Relaxed point defects in CuV2O5 (Pnma)

Each is one defect in a periodic cell, named by the atoms that it adds and removes. Nearby atoms may have rearranged, and its site needn't be the most stable one. Unless it was free, the lattice is the bulk crystal's, which may come from another functional.

One interstitial He atom (Cu8HeO40V16), relaxed in r2SCAN with the lattice free:
65
Lattice="-0.0021 -7.1857 -0.5735 -9.624 -0.0028 -0.0492 -19.3025 -0.8602 -11.6427" pbc="T T T"
V -20.498 -6.565 -11.932
V -27.685 -4.785 -11.808
V -20.489 -2.972 -11.706
O -24.669 -6.534 -11.484
V -27.686 -1.162 -11.536
O -18.584 -6.609 -11.372
O -24.722 -2.938 -11.257
O -18.56 -3.003 -11.158
V -24.682 -4.774 -10.801
O -21.487 -6.68 -10.641
V -24.688 -1.197 -10.508
O -21.431 -3.082 -10.385
O -16.777 -4.809 -10.307
O -16.782 -1.222 -10.038
Cu -17.629 -6.706 -9.457
O -23.819 -4.823 -9.417
Cu -17.646 -3.157 -9.2
Cu -22.475 -7.105 -9.063
O -23.825 -1.34 -9.13
O -19.034 -5.305 -8.899
Cu -22.431 -3.489 -8.786
O -18.997 -1.81 -8.516
O -16.68 -7.163 -7.863
O -21.608 -5.399 -7.917
O -16.669 -3.539 -7.58
O -21.598 -1.845 -7.642
V -19.883 -5.431 -7.511
V -19.897 -1.876 -7.157
O -19.889 -7.279 -7.076
O -13.798 -7.222 -7.136
O -13.779 -3.634 -6.766
O -19.911 -3.713 -6.74
V -15.73 -7.272 -6.543
V -13.285 -5.483 -6.441
V -15.698 -3.671 -6.281
V -13.283 -1.864 -6.159
O -15.183 -5.534 -6.053
O -18.603 -5.55 -6.047
O -15.172 -1.887 -5.76
V -9.12 -7.368 -5.475
O -9.153 -1.997 -5.505
O -16.909 -7.423 -5.165
V -9.04 -3.857 -5.178
O -12.389 -5.633 -5.09
O -16.908 -3.833 -4.83
O -12.351 -1.896 -4.815
O -10.068 -7.264 -4.103
O -9.883 -4.194 -3.829
Cu -11.219 -5.619 -3.533
Cu -11.529 -1.325 -3.216
Cu -6.547 -4.393 -3.13
O -5.015 -5.442 -2.769
Cu -6.543 -0.639 -2.849
He -8.931 -2.132 -2.507
O -5.056 -1.781 -2.518
O -2.39 -5.568 -1.74
O -7.436 -3.911 -1.499
V -4.15 -5.555 -1.379
O -2.368 -1.942 -1.444
O -7.461 -0.176 -1.239
V -4.204 -1.95 -1.125
O -4.163 -3.809 -0.679
O -0.647 -3.869 -0.535
O -4.165 -0.205 -0.37
O -0.645 -0.287 -0.258
